Relaxed structures: amorphous Fe69P16W8Ta7

A learned potential made each cell by melting and quenching, and DFT then relaxed it at 0 K.

A cell of the glass, with its volume free (Fe67P15Ta7W8), relaxed in r2SCAN:
97
Lattice="10.6841 0 0 0 10.6841 0 0 0 10.6841" pbc="T T T"
P 10.546 5.074 0.084
Fe 9.586 2.882 0.219
Fe 7.768 9.288 0.263
Fe 3.011 1.152 0.42
Fe 6.867 6.879 0.472
Fe 3.323 7.494 0.574
Fe 5.347 1.87 0.967
Fe 10.217 9.306 0.98
Fe 0.477 0.936 1.064
Fe 8.405 5.064 1.115
Fe 0.55 6.933 1.136
Ta 5.215 9.209 1.094
Fe 1.409 3.502 1.246
P 3.752 5.183 1.345
W 2.109 9.62 1.299
Fe 8.863 0.647 1.58
Fe 5.968 4.535 1.592
P 8.886 7.44 1.569
Fe 7.669 2.693 1.69
Fe 5.012 6.842 2.225
Fe 6.617 0.347 2.28
Fe 3.554 3.126 2.298
Fe 10.076 2.667 2.738
Fe 10.198 5.247 2.719
Fe 8.184 9.308 2.79
Ta 4.042 0.44 2.941
W 2.293 6.102 2.947
Fe 1.733 1.542 2.957
Fe 3.518 8.408 3.065
Fe 5.842 2.57 3.205
W 7.177 6.869 3.272
W 10.4 0.021 3.447
Fe 7.654 4.291 3.52
Ta 10.566 7.968 3.483
P 1.952 9.883 3.842
Fe 4.764 4.791 3.951
Fe 6.003 9.174 3.969
Ta 8.029 1.374 4.247
Ta 1.69 3.76 4.294
P 4.012 2.509 4.51
P 0.492 5.852 4.746
Fe 9.596 3.986 4.753
Fe 4.515 7.004 4.858
Fe 2.071 7.745 4.885
Fe 5.58 0.736 4.96
Fe 0.043 1.862 5.181
Fe 8.852 6.282 5.156
P 6.579 5.608 5.303
Fe 2.365 1.208 5.437
Fe 8.936 8.823 5.437
W 3.76 9.598 5.495
Fe 6.082 3.263 5.632
Fe 0.701 9.861 5.842
P 7.168 10.214 5.924
Fe 6.638 7.91 6.018
P 8.846 2.599 6.342
Fe 3.607 3.729 6.308
Fe 0.095 7.392 6.314
Fe 2.391 5.925 6.389
Fe 9.295 0.295 6.618
P 1.474 3.331 6.833
Fe 4.374 1.43 6.854
Fe 10.314 4.893 6.904
Fe 7.67 4.396 7.12
Fe 5.039 5.768 7.102
P 4.398 7.99 7.146
P 2.515 0 7.446
Fe 5.47 10.004 7.408
Fe 1.991 8.42 7.459
Fe 0.522 1.281 7.602
Ta 6.987 1.491 7.639
Fe 8.652 6.996 7.565
Fe 10.311 9.01 8.012
Fe 5.209 3.551 8.07
Fe 7.903 9.35 8.06
Fe 2.94 4.685 8.404
Fe 2.729 2.142 8.465
Fe 9.188 2.627 8.568
Fe 0.539 6.433 8.584
P 6.848 5.745 8.815
Fe 3.297 6.996 8.793
Fe 6.003 7.824 8.917
Fe 0.68 3.909 8.98
Fe 8.991 5.007 9.157
Fe 4.945 1.346 9.285
W 3.717 9.503 9.45
P 6.16 10.127 9.52
Fe 1.376 10.522 9.506
Ta 9.53 0.259 9.622
P 0.913 1.984 9.91
W 6.854 3.555 9.949
Fe 9.295 7.652 9.889
Fe 1.296 8.214 9.93
Fe 4.909 5.764 10.067
W 3.918 3.454 10.352
Fe 7.323 1.14 10.453
Fe 2.077 5.587 10.491

A cell of the glass, with its volume free (Fe71P17Ta7W8), relaxed in r2SCAN:
103
Lattice="10.8818 0 0 0 10.8818 0 0 0 10.8818" pbc="T T T"
Fe 0.221 3.008 0.032
P 5.128 5.85 0.09
Fe 7.165 6.881 0.144
Fe 7.204 4.434 0.265
P 9.59 1.432 0.595
W 1.152 0.772 0.749
Fe 6.506 2.099 0.662
Fe 3.882 1.232 0.783
Fe 9.346 7.807 0.791
Fe 9.678 10.131 0.819
Fe 5.694 10.604 0.93
P 7.421 9.122 0.969
Fe 2.603 3.139 1.126
Fe 2.903 9.943 1.099
Fe 3.041 5.749 1.155
Fe 0.491 6.738 1.218
Ta 4.929 8.037 1.214
P 0.969 4.563 1.484
Fe 9.267 3.366 1.667
P 2.404 7.885 1.709
P 9.009 5.731 1.857
P 4.667 2.957 2.148
Fe 7.929 0.748 2.169
Fe 5.521 5.103 2.201
Fe 0.429 9.188 2.419
W 7.122 7.164 2.849
Fe 10.253 0.663 2.858
Fe 0.934 2.67 2.939
Fe 7.251 3.044 2.88
Fe 8.754 9.449 2.919
P 4.121 10.598 2.861
Fe 1.834 0.359 3.144
Fe 6.361 9.712 3.078
Fe 5.68 1.199 3.161
Fe 3.886 6.728 3.283
Fe 10.724 4.838 3.399
Ta 2.873 4.357 3.52
Fe 1.505 6.9 3.575
Fe 2.714 9.041 3.662
Ta 9.684 7.262 3.834
Fe 9.543 2.701 4.086
P 7.015 5.006 4.068
Fe 5.256 3.458 4.25
Fe 3.273 1.685 4.586
P 5.589 8.007 4.59
Fe 10.493 9.846 4.679
W 7.97 0.618 4.83
Fe 0.522 1.308 4.978
Fe 5.08 5.727 5.014
Fe 4.948 10.201 5.147
W 7.777 8.902 5.238
P 5.773 1.654 5.45
Fe 7.654 3.288 5.374
P 0.295 6.03 5.4
Fe 2.467 10.454 5.54
Fe 0.922 3.669 5.552
Fe 9.413 4.733 5.619
Fe 3.572 7.901 5.566
Fe 2.464 5.816 5.706
Fe 3.591 3.643 5.987
W 1.117 8.244 6.041
Fe 7.395 6.308 6.071
Fe 9.575 7.39 6.623
Fe 5.91 4.107 6.729
W 9.604 1.996 6.778
P 0.55 10.711 6.782
Fe 4.237 1.046 7
Fe 5.654 7.966 6.953
Fe 9.338 10.038 6.977
Fe 6.398 10.429 7.123
W 1.879 1.805 7.243
Fe 6.918 1.963 7.35
Fe 4.272 5.84 7.264
P 7.745 8.439 7.623
Fe 10.843 5.636 7.713
Ta 3.638 9.398 7.705
W 8.343 4.308 7.831
Fe 2.109 4.371 7.773
Fe 2.215 6.936 8.046
P 8.231 0.52 8.329
Fe 4.257 3.213 8.265
Fe 0.917 9.069 8.438
Fe 10.858 3.319 8.504
Fe 6.07 5.425 8.915
Fe 8.325 6.679 8.87
Ta 10.729 0.635 9.204
P 6.475 3.195 9.193
Fe 4.854 7.464 9.189
Ta 5.301 0.888 9.357
Fe 9.164 9.074 9.397
Fe 2.515 0.046 9.526
Fe 3.495 5.263 9.512
Fe 10.825 7.231 9.52
Fe 6.491 9.232 9.517
Fe 2.325 2.515 9.661
Fe 8.67 2.555 9.684
Fe 1.261 5.142 10.05
Fe 2.532 7.697 10.245
P 4.254 9.555 10.189
Ta 9.622 5.098 10.341
Fe 7.861 0.209 10.481
Fe 4.715 3.537 10.757
Fe 0.726 9.164 10.824

A cell of the glass, with its volume free (Fe67P15Ta7W8), relaxed in r2SCAN:
97
Lattice="10.6614 0 0 0 10.6614 0 0 0 10.6614" pbc="T T T"
P 9.688 4.179 0.106
Ta 5.251 7.098 0.08
Fe 7.762 0.181 0.244
Fe 0.136 6.652 0.214
Fe 10.25 0.233 0.268
Fe 8.179 6.628 0.272
Fe 9.178 8.773 0.485
Fe 4.068 1.986 0.835
Fe 5.246 10.43 0.831
W 4.116 4.693 0.892
Fe 6.495 2.164 1.08
Ta 1.351 4.211 1.115
P 1.212 1.644 1.44
Fe 2.544 6.606 1.375
Fe 3.642 8.775 1.411
Ta 9.203 2.148 1.684
Ta 0.999 8.945 1.656
W 6.886 8.586 1.776
Fe 2.932 0.331 1.972
Fe 6.787 5.912 2.016
Fe 9.411 5.017 2.272
P 7.485 3.811 2.398
Fe 9.108 7.493 2.505
Fe 7.008 0.395 2.558
Fe 5.27 3.687 2.66
Fe 9.156 9.999 2.657
Fe 0.599 6.566 2.811
Fe 2.877 2.744 2.922
W 4.72 6.631 3.026
Fe 2.563 5.11 3.349
Fe 4.97 9.262 3.273
W 4.838 1.158 3.429
Fe 0.55 2.899 3.378
Fe 0.616 0.501 3.503
Fe 2.591 7.68 3.68
Fe 2.634 9.969 4.032
P 8.997 1.287 4.103
Fe 6.916 2.362 4.1
P 0.302 4.868 4.217
Fe 6.96 5.02 4.295
Fe 6.847 7.339 4.303
Fe 9.057 3.654 4.401
Fe 0.411 8.733 4.358
P 8.768 8.598 4.539
Fe 9.257 6.336 4.721
W 4.459 3.8 4.903
Ta 6.939 10.226 4.985
Fe 3.011 1.67 5.374
Fe 1.994 3.817 5.362
P 4.341 10.42 5.448
Fe 3.367 6.146 5.45
Fe 4.873 8.108 5.495
Fe 1.071 6.517 5.601
Fe 9.65 10.415 5.64
Fe 0.256 2.076 5.667
P 6.536 3.551 6.043
Fe 2.449 8.467 6.091
Fe 1.405 10.653 6.117
Fe 5.679 1.461 6.329
Ta 8.411 1.999 6.515
Fe 8.067 5.096 6.546
W 5.538 5.778 6.504
Fe 10.586 4.488 6.596
Ta 7.637 7.999 6.794
P 9.746 6.585 7.035
Fe 0.015 8.724 6.99
Fe 5.518 9.768 7.29
Fe 2.63 4.893 7.424
Fe 4.331 3.103 7.495
Fe 1.771 2.386 7.616
Fe 3.445 0.606 7.672
Fe 7.505 0.209 7.932
P 10.172 2.823 8.02
Fe 3.428 7.172 7.979
Fe 10.658 0.538 8.084
P 5.549 7.691 8.171
P 2.17 9.316 8.212
Fe 6.874 3.518 8.303
Fe 1.01 6.76 8.293
Fe 9.172 5.117 8.8
Fe 7.089 6.176 8.787
Fe 4.779 5.196 8.94
Fe 9.2 7.594 8.983
Fe 0.795 4.417 9.122
P 9.057 9.893 9.103
W 5.552 0.965 9.255
Fe 4.307 9.337 9.428
Fe 8.532 2.055 9.542
Fe 2.938 3.128 9.582
Fe 6.917 8.936 9.603
Fe 0.415 9.063 9.576
P 2.605 5.686 9.814
P 5.256 3.218 9.915
Fe 0.48 2.25 10.026
W 2.358 0.295 10.127
Fe 2.401 7.986 10.142
Fe 7.058 4.471 10.618

A cell of the glass, with its volume free (Fe71P17Ta7W8), relaxed in r2SCAN:
103
Lattice="10.8955 0 0 0 10.8955 0 0 0 10.8955" pbc="T T T"
Fe 4.554 1.408 0.176
Fe 1.651 4.817 0.178
Fe 7.756 0.428 0.53
Fe 9.207 2.786 0.533
Fe 4.517 4.361 0.462
Fe 7.1 5.074 0.653
Fe 2.218 0.676 0.828
Fe 6.658 2.706 0.773
Ta 1.26 9.117 0.814
Fe 9.169 9.288 0.75
P 5.181 6.654 1.122
P 8.659 7.026 1.228
Fe 10.483 0.576 1.255
P 0.392 2.951 1.42
Fe 4.053 9.956 1.353
Fe 2.766 2.967 1.485
Ta 6.747 8.757 1.491
W 10.031 5.134 1.899
Fe 1.198 6.701 2.087
P 8.171 1.699 2.349
P 4.917 2.662 2.265
Fe 6.086 0.53 2.46
W 3.377 5.532 2.488
Fe 5.775 4.691 2.732
Fe 3.284 8.103 2.706
Fe 7.933 3.844 2.834
Fe 8.353 10.39 2.845
Fe 3.652 0.89 3.042
Fe 1.216 4.3 3.016
Ta 10.025 8.211 2.975
Fe 1.704 10.202 3.07
Fe 1.292 1.728 3.192
Fe 7.864 6.252 3.324
Fe 5.543 7.08 3.431
P 5.139 9.397 3.403
Fe 10.006 2.84 3.527
P 10.481 10.857 3.494
Fe 3.297 3.397 4.019
P 1.479 8.113 4.067
Fe 7.404 8.572 4.293
Fe 5.507 2.553 4.524
Fe 9.798 5.122 4.497
Fe 1.168 5.96 4.633
Fe 5.514 0.119 4.938
Ta 7.929 1.459 4.873
Fe 5.029 5.13 4.925
Fe 7.516 4.111 5.102
Fe 3.461 6.93 5.06
Fe 2.343 1.08 5.205
Ta 3.341 9.477 5.242
Fe 9.119 10.014 5.191
Fe 10.581 1.186 5.36
Fe 0.698 9.932 5.394
W 1.163 3.404 5.455
Fe 9.868 7.464 5.495
Fe 7.303 6.492 5.731
Fe 5.478 8.134 5.88
Fe 9.719 3.131 6.236
W 1.335 7.756 6.644
P 3.91 0.606 6.748
W 3.514 2.99 6.705
P 5.814 3.744 6.653
Fe 2.636 5.415 6.685
P 8.215 8.46 6.683
Fe 7.088 10.322 6.659
P 8.881 5.137 6.761
Fe 0.204 5.297 6.849
Fe 5.946 1.485 7.008
Fe 5.03 5.801 7.243
Fe 8.833 0.949 7.395
Fe 7.732 3.074 7.546
Fe 10.353 9.859 7.469
Fe 2.25 10.094 7.539
W 0.685 1.399 7.554
Fe 3.69 7.685 8.022
Fe 6.47 7.671 8.022
Fe 5.129 9.999 8.002
Ta 9.732 7.125 8.239
Fe 1.571 3.647 8.339
Fe 7.388 5.364 8.511
Fe 2.996 1.236 8.806
Fe 1.652 6.324 8.821
Fe 9.825 2.977 8.858
Fe 3.497 4.96 8.984
Fe 1.287 8.497 9.079
Ta 7.806 9.631 9.122
Fe 6.81 1.229 9.24
Fe 5.55 3.49 9.175
P 0.011 4.988 9.222
Fe 0.968 10.817 9.647
Fe 9.618 0.669 9.727
Fe 5.421 6.031 9.725
P 7.772 3.476 9.832
P 10.221 9.18 9.761
W 3.306 9.753 9.87
P 3.117 3.039 10.086
Fe 0.84 2.228 10.243
Fe 7.617 7.225 10.168
Fe 5.343 8.298 10.165
Fe 9.141 5.261 10.402
P 5.784 10.44 10.556
Fe 10.809 7.017 10.857
W 3.012 7.108 10.854
